Relaxed structures from a DFT study of these cases:
- bis(cyclopentadienyl)dihydridomolybdenum adsorbed on a full inhibitor layer of butanethiol (bound by BuSH → C4H9* + S* + ½ H2; 2.7 per nm²) on bare W(110)
- the reaction MoCp2H2 → MoH(C5H5)2* + H* (MoCp2H2 = bis(cyclopentadienyl)dihydridomolybdenum) at a full inhibitor layer of butanethiol (bound by BuSH → C4H9* + S* + ½ H2; 2.7 per nm²) on bare W(110)
- the reaction MoCp2H2 → C10H11Mo* + H* (by C-H scission; MoCp2H2 = bis(cyclopentadienyl)dihydridomolybdenum) at a full inhibitor layer of butanethiol (bound by BuSH → C4H9* + S* + ½ H2; 2.7 per nm²) on bare W(110)
- the reaction [S]* + MoCp2H2 → H* + [S]MoH(C5H5)2* (MoCp2H2 = bis(cyclopentadienyl)dihydridomolybdenum) at a full inhibitor layer of butanethiol (bound by BuSH → C4H9* + S* + ½ H2; 2.7 per nm²) on bare W(110)
- bis(cyclopentadienyl)dihydridomolybdenum adsorbed on a full inhibitor layer of butanethiol (bound by BuSH → C4H9* + S* + ½ H2; 2.7 per nm²), less one molecule per cell, on bare W(110)
- the reaction MoCp2H2 → MoH(C5H5)2* + H* (MoCp2H2 = bis(cyclopentadienyl)dihydridomolybdenum) at a full inhibitor layer of butanethiol (bound by BuSH → C4H9* + S* + ½ H2; 2.7 per nm²), less one molecule per cell, on bare W(110)

They can include metastable forms and reference structures, such as a clean host or a free molecule. Learned potentials proposed many of the starting structures, and made any amorphous part.

A slab (C16H36S4W84), relaxed in r2SCAN+rVV10 with the first 42 atoms held:
140
Lattice="12.9382 0 0 -5.9863 11.47 0 0 0 25" pbc="T T F"
W 3.862 0.273 6
W 11.586 0.819 6
W 6.373 1.365 6
W 1.159 1.912 6
W 8.883 2.458 6
W 3.669 3.004 6
W -1.545 3.55 6
W 6.179 4.096 6
W 0.965 4.643 6
W 8.69 5.189 6
W 3.476 5.735 6
W -1.738 6.281 6
W 5.986 6.827 6
W 0.772 7.374 6
W 8.497 7.92 6
W 3.283 8.466 6
W -1.931 9.012 6
W 5.793 9.558 6
W 0.579 10.104 6
W -4.635 10.651 6
W 3.09 11.197 6
W 0 0 8.235
W 7.724 0.546 8.235
W 2.51 1.092 8.235
W 10.235 1.639 8.235
W 5.021 2.185 8.235
W -0.193 2.731 8.235
W 7.531 3.277 8.235
W 2.317 3.823 8.235
W 10.042 4.37 8.235
W 4.828 4.916 8.235
W -0.386 5.462 8.235
W 7.338 6.008 8.235
W 2.124 6.554 8.235
W -3.09 7.101 8.235
W 4.635 7.647 8.235
W -0.579 8.193 8.235
W 7.145 8.739 8.235
W 1.931 9.285 8.235
W -3.283 9.832 8.235
W 4.441 10.378 8.235
W -0.772 10.924 8.235
W 3.883 0.265 10.446
W 3.26 8.47 10.442
W 0.568 10.119 10.441
W 11.594 0.826 10.491
W 6.375 1.388 10.474
W 1.172 1.889 10.477
W 8.89 2.466 10.5
W 3.671 3 10.477
W -1.535 3.533 10.457
W 6.179 4.109 10.505
W 0.967 4.628 10.488
W 8.68 5.165 10.452
W 3.477 5.747 10.489
W -1.756 6.261 10.477
W 5.979 6.857 10.466
W 0.771 7.377 10.457
W 8.489 7.9 10.492
W -1.94 8.997 10.467
W 5.795 9.555 10.483
W -4.631 10.642 10.494
W 3.087 11.207 10.469
W 7.762 0.483 12.622
W 2.576 1.069 12.628
W 2.378 3.845 12.644
W 4.796 4.905 12.615
W -0.392 5.544 12.622
W -3.083 7.13 12.619
W -0.618 8.187 12.605
W 1.891 9.225 12.607
W -3.259 9.836 12.649
W 4.417 10.41 12.605
W -0.733 10.918 12.586
W 10.217 1.587 12.731
W 5.097 2.176 12.696
W -0.222 2.707 12.705
W 10.033 4.325 12.696
W 7.341 6.031 12.69
W 2.109 6.547 12.736
W 4.58 7.704 12.693
W -5.958 11.43 12.701
W 7.48 3.287 12.768
W 7.131 8.791 12.765
C 9.38 0.291 14.391
S 1.566 2.343 14.391
S -1.152 4.215 14.421
S 6.163 7.203 14.435
S 8.48 4.829 14.454
C 2.664 7.906 14.46
H 1.631 5.899 14.577
H 3.852 10.751 14.644
H 8.292 0.128 14.663
H 5.427 1.687 14.739
C 6.114 2.587 14.707
H 2.167 8.907 14.66
C 7.4 10.086 14.675
H -5.707 11.212 14.732
H 10.71 2.01 14.772
H -3.321 10.118 14.752
H 3.688 8.038 14.854
H 7.016 2.111 15.113
C 1.936 6.822 15.232
C 9.986 1.337 15.32
H 5.83 4.651 15.34
H 6.581 9.715 15.298
C -4.21 9.85 15.392
H 0.957 7.181 15.557
H -4.11 8.785 15.621
H 9.21 2.015 15.683
H 4.505 3.573 15.745
C 5.599 3.638 15.691
H 3.659 5.795 15.984
H 11.51 0.034 16.053
H 1.855 0.271 16.415
H 1.679 4.297 16.389
C 2.72 6.196 16.377
C 10.795 0.747 16.47
H -0.668 2.318 16.679
C -3.997 10.683 16.661
H 7.292 3.486 16.992
H -2.957 10.568 16.986
H 10.11 0.17 17.104
C 6.2 3.473 17.086
C 1.916 5.111 17.078
H 2.987 6.993 17.08
C 11.525 1.801 17.288
H 5.931 2.485 17.477
H 0.972 5.508 17.459
H 6.958 10.414 17.518
H 10.832 2.553 17.672
H 6.045 5.549 17.676
C -4.933 10.275 17.791
H 2.465 4.689 17.921
H -4.796 9.222 18.049
H 12.037 1.349 18.139
C 5.758 4.563 18.051
H 4.674 4.559 18.175
H -4.744 10.867 18.688
H 6.207 4.432 19.037

A slab (C26H48MoS4W84), relaxed in r2SCAN+rVV10 with the first 42 atoms held:
163
Lattice="12.9382 0 0 -5.9863 11.47 0 0 0 27.5" pbc="T T F"
W 3.862 0.273 6
W 11.586 0.819 6
W 6.373 1.365 6
W 1.159 1.912 6
W 8.883 2.458 6
W 3.669 3.004 6
W -1.545 3.55 6
W 6.179 4.096 6
W 0.965 4.643 6
W 8.69 5.189 6
W 3.476 5.735 6
W -1.738 6.281 6
W 5.986 6.827 6
W 0.772 7.374 6
W 8.497 7.92 6
W 3.283 8.466 6
W -1.931 9.012 6
W 5.793 9.558 6
W 0.579 10.104 6
W -4.635 10.651 6
W 3.09 11.197 6
W 0 0 8.235
W 7.724 0.546 8.235
W 2.51 1.092 8.235
W 10.235 1.639 8.235
W 5.021 2.185 8.235
W -0.193 2.731 8.235
W 7.531 3.277 8.235
W 2.317 3.823 8.235
W 10.042 4.37 8.235
W 4.828 4.916 8.235
W -0.386 5.462 8.235
W 7.338 6.008 8.235
W 2.124 6.554 8.235
W -3.09 7.101 8.235
W 4.635 7.647 8.235
W -0.579 8.193 8.235
W 7.145 8.739 8.235
W 1.931 9.285 8.235
W -3.283 9.832 8.235
W 4.441 10.378 8.235
W -0.772 10.924 8.235
W -1.55 3.549 10.415
W 0.998 4.633 10.435
W 3.272 8.461 10.437
W 3.868 0.248 10.467
W 11.586 0.83 10.474
W 6.358 1.351 10.477
W 1.158 1.9 10.473
W 8.881 2.462 10.464
W 3.665 2.985 10.471
W 6.174 4.113 10.497
W 8.689 5.19 10.467
W 3.487 5.738 10.492
W -1.73 6.284 10.487
W 5.998 6.861 10.47
W 0.79 7.358 10.461
W 8.499 7.925 10.493
W -1.921 9.013 10.509
W 5.796 9.569 10.504
W 0.564 10.093 10.468
W -4.648 10.653 10.503
W 3.088 11.205 10.47
W 7.757 0.505 12.622
W 2.584 1.046 12.632
W -0.248 2.751 12.58
W 2.326 3.81 12.641
W 9.963 4.338 12.632
W 4.77 4.884 12.609
W -0.345 5.456 12.581
W 1.975 9.203 12.588
W 4.426 10.447 12.596
W 0.032 0.025 12.708
W 10.217 1.665 12.708
W 5.041 2.172 12.674
W 7.411 3.24 12.707
W 7.346 6.067 12.684
W 2.126 6.526 12.735
W -3.066 7.194 12.723
W 4.562 7.68 12.68
W -0.544 8.164 12.743
W 7.114 8.841 12.794
W -3.273 9.808 12.765
W -0.784 10.95 12.839
H 1.044 10.589 13.618
S 1.271 2.173 14.338
S -1.884 5.629 14.303
S 8.305 4.66 14.378
S 6.199 7.239 14.407
H -0.026 8.765 14.449
C 9.374 0.553 14.482
H 10.593 2.442 14.519
C 2.772 7.853 14.453
C 6.069 2.729 14.64
H 1.796 5.824 14.598
H -3.144 9.999 14.586
H 8.288 0.461 14.728
H 5.279 1.924 14.686
H 2.29 8.85 14.672
C 6.584 10.217 14.676
H 6.49 11.342 14.701
H 3.804 7.991 14.826
H 5.543 9.91 14.854
H 3.825 11.074 14.858
Mo -1.707 8.98 15.019
H 6.871 2.159 15.116
H 5.684 4.826 15.112
C -0.938 11.042 15.097
C 9.922 1.77 15.197
C 2.084 6.755 15.239
H 9.101 2.448 15.435
H 3.059 0.564 15.475
C 5.601 3.839 15.589
H 1.114 7.1 15.589
C 4.084 0.435 15.788
H 4.536 3.687 15.797
H 7.765 8.853 15.842
H 1.166 10.593 15.774
H 3.91 5.905 15.944
C 7.396 9.878 15.928
H -4.659 10.52 15.948
C 0.258 11.159 15.934
H 11.604 0.873 16.182
H 2.115 4.166 16.282
H -0.692 6.366 16.28
H -3.369 6.728 16.337
C 10.783 1.546 16.429
C 2.933 6.17 16.357
C -1.205 7.266 16.563
C -2.616 7.447 16.622
H 11.24 2.499 16.712
H 7.424 3.654 16.72
H 4.621 9.439 16.655
C 4.66 1.009 16.893
C 6.375 3.898 16.916
C 6.013 0.537 16.986
C 2.287 4.961 17.014
H 6.736 6.032 16.983
H 3.111 6.962 17.093
C -0.589 8.451 17.051
H 0.47 8.632 17.145
H 5.617 8.104 17.229
C -2.848 8.73 17.167
H 9.474 0.056 17.32
H -3.804 9.179 17.35
C 6.641 10.019 17.257
C 5.388 9.16 17.385
C -1.611 9.343 17.433
H 6.393 11.068 17.436
H 1.323 5.219 17.46
C 9.955 1.001 17.585
H 4.172 1.684 17.584
H 6.001 3.118 17.581
C 6.308 5.249 17.614
H 6.721 0.791 17.765
H 2.922 4.553 17.803
H 5.277 5.534 17.841
H -1.474 10.343 17.803
H 9.167 1.708 17.858
H 7.325 9.745 18.068
H 4.941 9.269 18.376
H 10.571 0.826 18.469
H 6.861 5.234 18.556

A slab (C26H48MoS4W84), relaxed in r2SCAN+rVV10 with the first 42 atoms held:
163
Lattice="12.9382 0 0 -5.9863 11.47 0 0 0 27.5" pbc="T T F"
W 3.862 0.273 6
W 11.586 0.819 6
W 6.373 1.365 6
W 1.159 1.912 6
W 8.883 2.458 6
W 3.669 3.004 6
W -1.545 3.55 6
W 6.179 4.096 6
W 0.965 4.643 6
W 8.69 5.189 6
W 3.476 5.735 6
W -1.738 6.281 6
W 5.986 6.827 6
W 0.772 7.374 6
W 8.497 7.92 6
W 3.283 8.466 6
W -1.931 9.012 6
W 5.793 9.558 6
W 0.579 10.104 6
W -4.635 10.651 6
W 3.09 11.197 6
W 0 0 8.235
W 7.724 0.546 8.235
W 2.51 1.092 8.235
W 10.235 1.639 8.235
W 5.021 2.185 8.235
W -0.193 2.731 8.235
W 7.531 3.277 8.235
W 2.317 3.823 8.235
W 10.042 4.37 8.235
W 4.828 4.916 8.235
W -0.386 5.462 8.235
W 7.338 6.008 8.235
W 2.124 6.554 8.235
W -3.09 7.101 8.235
W 4.635 7.647 8.235
W -0.579 8.193 8.235
W 7.145 8.739 8.235
W 1.931 9.285 8.235
W -3.283 9.832 8.235
W 4.441 10.378 8.235
W -0.772 10.924 8.235
W 1.181 1.885 10.447
W -1.548 3.538 10.424
W 8.673 5.181 10.426
W 5.972 6.86 10.445
W 3.263 8.458 10.434
W 3.891 0.242 10.451
W 11.599 0.84 10.479
W 6.369 1.364 10.5
W 8.886 2.474 10.491
W 3.67 2.985 10.472
W 6.176 4.109 10.498
W 0.965 4.623 10.483
W 3.475 5.733 10.487
W -1.747 6.278 10.489
W 0.781 7.364 10.46
W 8.496 7.918 10.499
W -1.922 9.008 10.493
W 5.79 9.571 10.5
W 0.57 10.096 10.476
W -4.639 10.649 10.482
W 3.09 11.213 10.478
W 7.776 0.511 12.642
W 2.584 1.038 12.589
W -0.257 2.707 12.632
W 2.346 3.794 12.648
W 10.019 4.36 12.636
W 4.771 4.873 12.607
W -0.4 5.476 12.624
W 7.297 6.088 12.642
W 1.988 9.209 12.59
W 4.462 10.412 12.588
W 0.016 0.031 12.697
W 10.179 1.626 12.735
W 5.083 2.173 12.697
W 7.459 3.333 12.743
W 2.108 6.503 12.732
W -3.11 7.133 12.685
W 4.548 7.642 12.68
W -0.588 8.118 12.704
W -3.3 9.807 12.72
W 7.084 8.837 12.759
W -0.775 10.939 12.847
H 1.032 10.562 13.603
S 1.416 2.155 14.343
S -1.248 4.03 14.387
S 8.517 4.982 14.373
S 6.195 7.273 14.405
C 2.745 7.822 14.443
H 1.804 5.762 14.538
H -0.148 8.59 14.47
H -3.198 10.091 14.538
H 8.139 0.535 14.639
C 9.247 0.811 14.626
C 6.363 10.409 14.628
H 12.231 0.051 14.711
H 5.455 1.869 14.726
C 6.156 2.752 14.652
H 2.265 8.819 14.664
H 3.773 7.946 14.832
H 5.317 10.058 14.778
Mo -1.866 8.914 14.89
H 3.671 11.322 14.988
H 7.02 2.267 15.113
H 5.611 4.822 15.111
C -0.899 10.903 15.103
C 2.036 6.718 15.193
H 9.319 2.848 15.436
H 3.177 0.548 15.544
H 1.037 7.039 15.474
C 5.613 3.832 15.596
H -1.898 5.966 15.718
H 1.186 10.29 15.735
C 9.351 1.82 15.798
H 4.566 3.602 15.83
H 7.526 8.994 15.77
H -4.857 10.648 15.837
C 4.183 0.309 15.854
H 8.702 7.28 15.886
C 7.186 10.022 15.86
C 0.305 10.884 15.94
H 3.804 5.842 16.018
H 11.487 1.661 16.053
C -2.049 6.938 16.156
C -3.283 7.641 16.238
H 1.991 4.126 16.254
H 8.469 1.699 16.442
C 2.807 6.128 16.363
C 10.581 1.635 16.668
H 7.47 4.075 16.651
H 4.407 9.769 16.677
C -1.062 7.725 16.811
C 6.411 3.951 16.897
H -0.023 7.473 16.941
C -3.035 8.854 16.946
C 6.121 0.218 17.04
C 4.799 0.772 16.99
C 2.091 4.937 16.98
H 10.533 0.643 17.126
H 2.95 6.925 17.103
H 5.342 8.341 17.122
H -3.745 9.626 17.176
C 6.486 10.184 17.212
H 10.743 3.696 17.312
H 1.084 5.205 17.312
H 6.054 6.057 17.256
C -1.673 8.899 17.297
C 5.186 9.399 17.35
H 6.328 3.002 17.436
H 6.312 11.243 17.414
H 4.364 1.442 17.722
H 6.846 0.379 17.828
C 10.668 2.699 17.754
H 2.634 4.547 17.842
C 5.965 5.103 17.784
H -1.176 9.718 17.791
H 7.179 9.841 17.988
H 4.923 4.99 18.093
H 11.542 2.55 18.392
H 9.779 2.682 18.389
H 4.791 9.468 18.365
H 6.574 5.166 18.688

A slab (C26H48MoS4W84), relaxed in r2SCAN+rVV10 with the first 42 atoms held:
163
Lattice="12.9382 0 0 -5.9863 11.47 0 0 0 27.5" pbc="T T F"
W 3.862 0.273 6
W 11.586 0.819 6
W 6.373 1.365 6
W 1.159 1.912 6
W 8.883 2.458 6
W 3.669 3.004 6
W -1.545 3.55 6
W 6.179 4.096 6
W 0.965 4.643 6
W 8.69 5.189 6
W 3.476 5.735 6
W -1.738 6.281 6
W 5.986 6.827 6
W 0.772 7.374 6
W 8.497 7.92 6
W 3.283 8.466 6
W -1.931 9.012 6
W 5.793 9.558 6
W 0.579 10.104 6
W -4.635 10.651 6
W 3.09 11.197 6
W 0 0 8.235
W 7.724 0.546 8.235
W 2.51 1.092 8.235
W 10.235 1.639 8.235
W 5.021 2.185 8.235
W -0.193 2.731 8.235
W 7.531 3.277 8.235
W 2.317 3.823 8.235
W 10.042 4.37 8.235
W 4.828 4.916 8.235
W -0.386 5.462 8.235
W 7.338 6.008 8.235
W 2.124 6.554 8.235
W -3.09 7.101 8.235
W 4.635 7.647 8.235
W -0.579 8.193 8.235
W 7.145 8.739 8.235
W 1.931 9.285 8.235
W -3.283 9.832 8.235
W 4.441 10.378 8.235
W -0.772 10.924 8.235
W -1.549 3.549 10.409
W 3.876 0.262 10.458
W 11.593 0.82 10.488
W 6.372 1.361 10.451
W 1.165 1.903 10.477
W 8.886 2.452 10.474
W 3.676 3.003 10.499
W 6.183 4.122 10.498
W 0.985 4.63 10.454
W 8.691 5.191 10.479
W 3.475 5.739 10.505
W -1.744 6.278 10.46
W 5.968 6.83 10.492
W 0.77 7.366 10.48
W 8.47 7.924 10.47
W 3.271 8.464 10.47
W -1.933 9.014 10.474
W 5.793 9.569 10.479
W 0.582 10.101 10.458
W -4.63 10.673 10.497
W 3.098 11.195 10.471
W 7.786 0.502 12.631
W -0.233 2.779 12.601
W 7.504 3.209 12.631
W 10.023 4.335 12.633
W -0.452 5.445 12.594
W -3.101 7.148 12.63
W 7.161 8.79 12.622
W 1.927 9.219 12.639
W -0.762 10.917 12.625
W 0.07 0.021 12.73
W 2.625 1.08 12.667
W 10.265 1.629 12.682
W 5.073 2.193 12.663
W 2.328 3.833 12.67
W 4.774 4.857 12.713
W 2.067 6.555 12.718
W 4.682 7.686 12.702
W -0.611 8.242 12.651
W -3.305 9.835 12.727
W 4.467 10.39 12.655
W 7.343 6.034 12.802
H 8.265 7.304 13.785
C 9.427 0.366 14.367
S 1.223 2.132 14.376
S 8.449 4.468 14.42
H 1.229 5.973 14.384
S -1.495 6.71 14.379
C 4.509 0.969 14.46
C -4.973 9.914 14.463
H 8.323 0.242 14.626
H 10.593 2.255 14.647
S 5.594 6.335 14.555
C 2.516 7.816 14.555
H -2.691 9.995 14.626
H -1.024 11.402 14.628
H 3.445 0.773 14.723
H 3.874 10.842 14.684
H 2.12 8.856 14.751
H 7.352 9.056 14.83
H -5.588 10.806 14.771
H 3.527 7.801 14.955
C 9.997 1.475 15.241
C 1.622 6.776 15.168
H 6.021 2.279 15.326
C -3.658 9.949 15.255
H 0.659 7.23 15.415
H 5.045 9.232 15.433
C 5.048 1.856 15.606
H 9.176 2.079 15.638
H 4.358 2.699 15.716
H -3.452 7.853 15.663
H 0.576 4.36 15.835
H -3.601 10.906 15.787
H 11.776 0.482 15.888
H 2.949 5.281 15.949
H -1.232 9.029 16.125
H 6.56 4.289 16.158
C -3.385 8.792 16.215
H 0.394 10.915 16.161
C 10.939 1.024 16.344
C 2.076 5.85 16.285
H -0.971 2.916 16.516
C 5.119 9.071 16.505
C 0.946 4.918 16.697
H 8.595 5.934 16.791
H 7.333 0.752 16.865
C 5.203 1.113 16.939
C -2.02 8.926 16.876
H 7.196 9.716 16.919
C 6.408 0.178 16.971
H 10.412 0.308 16.985
H -4.156 8.748 16.986
H 4.281 0.557 17.146
C 6.671 4.826 17.086
H 0.103 5.481 17.109
H 3.092 8.343 17.054
C 11.454 2.199 17.16
H 2.389 6.438 17.151
H 4.327 6.245 17.253
C 4.102 8.565 17.348
C 6.289 9.261 17.267
H 1.276 4.196 17.446
C 7.725 5.74 17.397
Mo 5.802 6.969 17.355
H -1.789 8.042 17.475
H -1.982 9.801 17.53
H 5.308 1.849 17.743
H 10.631 2.724 17.653
H -0.779 1.875 17.927
H 0.475 11.098 17.914
H 4.863 4.182 18.208
C 5.762 4.776 18.166
C 6.006 8.839 18.602
C 7.441 6.253 18.7
C 4.645 8.401 18.657
C 6.22 5.668 19.169
H 8.06 6.942 19.25
H 6.685 8.889 19.437
H 4.104 8.073 19.53
H 5.743 5.851 20.119

A slab (C16H37S3W84), relaxed in r2SCAN+rVV10 with the first 42 atoms held:
140
Lattice="12.9382 0 0 -5.9863 11.47 0 0 0 27.5" pbc="T T F"
W 3.862 0.273 6
W 11.586 0.819 6
W 6.373 1.365 6
W 1.159 1.912 6
W 8.883 2.458 6
W 3.669 3.004 6
W -1.545 3.55 6
W 6.179 4.096 6
W 0.965 4.643 6
W 8.69 5.189 6
W 3.476 5.735 6
W -1.738 6.281 6
W 5.986 6.827 6
W 0.772 7.374 6
W 8.497 7.92 6
W 3.283 8.466 6
W -1.931 9.012 6
W 5.793 9.558 6
W 0.579 10.104 6
W -4.635 10.651 6
W 3.09 11.197 6
W 0 0 8.235
W 7.724 0.546 8.235
W 2.51 1.092 8.235
W 10.235 1.639 8.235
W 5.021 2.185 8.235
W -0.193 2.731 8.235
W 7.531 3.277 8.235
W 2.317 3.823 8.235
W 10.042 4.37 8.235
W 4.828 4.916 8.235
W -0.386 5.462 8.235
W 7.338 6.008 8.235
W 2.124 6.554 8.235
W -3.09 7.101 8.235
W 4.635 7.647 8.235
W -0.579 8.193 8.235
W 7.145 8.739 8.235
W 1.931 9.285 8.235
W -3.283 9.832 8.235
W 4.441 10.378 8.235
W -0.772 10.924 8.235
W -1.559 3.559 10.42
W 5.979 6.837 10.449
W 3.876 0.254 10.458
W 11.59 0.826 10.484
W 6.373 1.359 10.456
W 1.157 1.903 10.472
W 8.884 2.457 10.478
W 3.665 2.987 10.488
W 6.172 4.104 10.472
W 0.978 4.637 10.466
W 8.682 5.198 10.499
W 3.472 5.728 10.484
W -1.745 6.283 10.489
W 0.777 7.369 10.484
W 8.479 7.93 10.478
W 3.283 8.457 10.475
W -1.938 9.009 10.485
W 5.803 9.574 10.472
W 0.586 10.101 10.454
W -4.632 10.672 10.509
W 3.099 11.199 10.474
W 7.791 0.509 12.641
W -0.244 2.793 12.596
W 7.498 3.228 12.645
W 4.793 4.886 12.608
W -0.428 5.466 12.631
W 1.926 9.215 12.633
W 4.479 10.427 12.629
W -0.762 10.921 12.621
W 0.081 0.037 12.737
W 2.636 1.073 12.668
W 10.252 1.636 12.704
W 5.062 2.188 12.662
W 2.322 3.814 12.657
W 10.025 4.324 12.665
W 7.295 6.011 12.69
W 2.135 6.53 12.732
W -3.074 7.13 12.672
W 4.619 7.673 12.651
W -0.578 8.251 12.673
W 7.116 8.722 12.653
W -3.319 9.813 12.736
H 8.095 7.368 13.715
C 9.448 0.352 14.391
C 4.453 0.963 14.441
S 1.175 2.065 14.362
S 8.348 4.586 14.419
S -1.403 6.791 14.433
C 2.894 7.835 14.402
C -5.056 9.951 14.424
H 10.579 2.278 14.626
H 1.728 5.91 14.595
H -1.073 11.405 14.633
H 8.353 0.209 14.657
H 3.384 0.747 14.687
H 3.975 7.932 14.714
H 2.448 8.847 14.662
H -2.795 9.851 14.707
H 3.933 10.84 14.697
H -5.664 10.853 14.732
H 7.214 9.12 14.78
C 10.015 1.478 15.242
C 2.217 6.761 15.232
H 5.888 2.366 15.324
C -3.788 9.939 15.279
C 4.935 1.885 15.585
H 9.192 2.073 15.65
H 3.993 5.639 15.627
H 4.199 2.689 15.68
H 1.332 7.17 15.73
H -3.805 7.854 15.815
H -3.686 10.912 15.771
H 11.824 0.517 15.859
H 2.054 4.136 16.168
C 3.131 6.015 16.193
H 0.299 10.945 16.201
C 11.002 1.073 16.324
C -3.733 8.823 16.318
H -0.908 2.977 16.391
H -1.577 8.853 16.507
H 7.234 0.82 16.839
C 5.101 1.163 16.926
C 2.417 4.87 16.894
H 3.519 6.732 16.925
C 6.315 0.243 16.98
H 10.498 0.382 17.01
H -4.614 8.914 16.963
H 4.188 0.596 17.141
C 11.54 2.282 17.077
C -2.46 8.893 17.15
H 1.555 5.229 17.461
H 10.731 2.821 17.575
H 3.084 4.352 17.586
H 5.187 1.919 17.713
H -2.418 9.82 17.727
H -0.669 1.988 17.834
H -2.398 8.056 17.847
H 0.398 11.202 17.942

A molecule (C10H11MoS, net moment 1 μB), relaxed in r2SCAN+rVV10:
23
C10H11MoS
S 0.838 2.227 -1.357
Mo 0.057 0.362 -0.306
C 0.228 -1.953 -0.644
C 0.517 -1.347 -1.9
C 1.698 -0.592 -1.759
C 2.15 -0.695 -0.421
C 1.238 -1.555 0.265
H -0.611 -2.595 -0.431
H -0.064 -1.451 -2.801
H 2.136 0.03 -2.519
H 3.027 -0.224 -0.009
H 1.322 -1.867 1.293
C -0.214 1.523 1.713
C -1.177 2.062 0.826
C -2.087 1.046 0.47
C -1.71 -0.143 1.155
C -0.559 0.153 1.925
H 0.61 2.056 2.156
H -1.166 3.058 0.423
H -2.925 1.152 -0.199
H -2.21 -1.096 1.089
H -0.043 -0.53 2.579
H -1.057 0.379 -1.547

A slab (C22H39MoS3W84), relaxed in r2SCAN+rVV10 with the first 42 atoms held:
149
Lattice="12.9382 0 0 -5.9863 11.47 0 0 0 25" pbc="T T F"
W 3.862 0.273 6
W 11.586 0.819 6
W 6.373 1.365 6
W 1.159 1.912 6
W 8.883 2.458 6
W 3.669 3.004 6
W -1.545 3.55 6
W 6.179 4.096 6
W 0.965 4.643 6
W 8.69 5.189 6
W 3.476 5.735 6
W -1.738 6.281 6
W 5.986 6.827 6
W 0.772 7.374 6
W 8.497 7.92 6
W 3.283 8.466 6
W -1.931 9.012 6
W 5.793 9.558 6
W 0.579 10.104 6
W -4.635 10.651 6
W 3.09 11.197 6
W 0 0 8.235
W 7.724 0.546 8.235
W 2.51 1.092 8.235
W 10.235 1.639 8.235
W 5.021 2.185 8.235
W -0.193 2.731 8.235
W 7.531 3.277 8.235
W 2.317 3.823 8.235
W 10.042 4.37 8.235
W 4.828 4.916 8.235
W -0.386 5.462 8.235
W 7.338 6.008 8.235
W 2.124 6.554 8.235
W -3.09 7.101 8.235
W 4.635 7.647 8.235
W -0.579 8.193 8.235
W 7.145 8.739 8.235
W 1.931 9.285 8.235
W -3.283 9.832 8.235
W 4.441 10.378 8.235
W -0.772 10.924 8.235
W -1.531 3.55 10.432
W 0.973 4.638 10.448
W 3.872 0.28 10.483
W 11.595 0.821 10.467
W 6.377 1.358 10.482
W 1.184 1.924 10.496
W 8.89 2.457 10.488
W 3.674 3.02 10.465
W 6.188 4.082 10.489
W 8.686 5.195 10.477
W 3.46 5.74 10.475
W -1.747 6.284 10.496
W 5.965 6.833 10.458
W 0.768 7.372 10.475
W 8.484 7.923 10.485
W 3.276 8.474 10.451
W -1.943 9.013 10.482
W 5.784 9.544 10.451
W 0.583 10.117 10.454
W -4.623 10.646 10.484
W 3.099 11.207 10.459
W -0.188 2.812 12.641
W 10.106 4.283 12.616
W 7.33 6.02 12.636
W 2.114 6.611 12.632
W 4.657 7.712 12.634
W -0.587 8.25 12.64
W 1.942 9.292 12.625
W 4.414 10.404 12.618
W 6.913 11.43 12.595
W 7.703 0.522 12.686
W 2.508 1.092 12.679
W 10.275 1.605 12.692
W 5.019 2.22 12.722
W 7.579 3.255 12.691
W 4.862 4.954 12.694
W -0.356 5.442 12.665
W -3.094 7.059 12.723
W 7.157 8.713 12.69
W -3.337 9.836 12.717
W -0.85 10.891 12.704
W 2.384 3.921 12.765
H 7.676 1.881 14.135
S 0.727 1.373 14.33
H 4.751 0.03 14.448
S 8.557 4.888 14.378
S -1.319 6.838 14.416
C 2.695 7.86 14.448
C 10.815 0.066 14.559
H 10.526 2.293 14.572
C 3.439 2.438 14.617
H 2.453 8.966 14.585
H 3.798 7.885 14.711
H 7.327 9.079 14.704
C -4.508 9.387 14.664
C 4.907 2.625 14.847
C 5.099 4.097 14.844
H 4.148 10.681 14.799
Mo 6.292 0.783 14.903
C 2.738 3.723 14.883
C 3.819 4.716 14.886
H -4.577 10.416 15.036
H 5.802 11.275 14.976
H 3.043 1.528 15.061
C 10.325 1.343 15.21
H 9.246 1.333 15.341
H 5.984 4.541 15.278
H 3.699 5.713 15.264
H 1.796 6.108 15.434
H -3.871 7.484 15.493
H 1.911 3.781 15.584
C 1.951 7.176 15.619
H 0.939 7.581 15.644
H 0.234 9.417 15.693
H 5.217 2.197 15.833
C -3.846 8.546 15.754
H -2.784 8.814 15.819
H 2.65 10.636 15.993
H -1.841 3.856 16.241
C 0.433 10.362 16.172
C 1.693 11.017 16.302
H 12.091 1.587 16.427
C 11.011 1.714 16.529
C -0.546 11.172 16.825
H -1.599 10.945 16.908
C 7.465 0.76 17.023
C 10.699 3.139 16.964
H 9.622 3.318 17.028
H 3.644 6.997 16.954
C 2.614 7.374 16.98
H 7.382 8.443 17.051
C -4.498 8.724 17.122
H 2.687 8.447 17.186
H 10.681 0.989 17.284
H 8.215 1.488 17.29
C 6.099 0.832 17.362
H -4.483 9.786 17.398
H 5.63 1.644 17.9
H 11.138 3.361 17.938
H 1.773 5.604 17.904
H 9.106 6.831 17.933
C 1.833 6.68 18.087
H 0.811 7.063 18.139
C -3.808 7.892 18.194
H -2.757 8.179 18.293
H 2.299 6.829 19.063
H 8.658 8.01 19.171
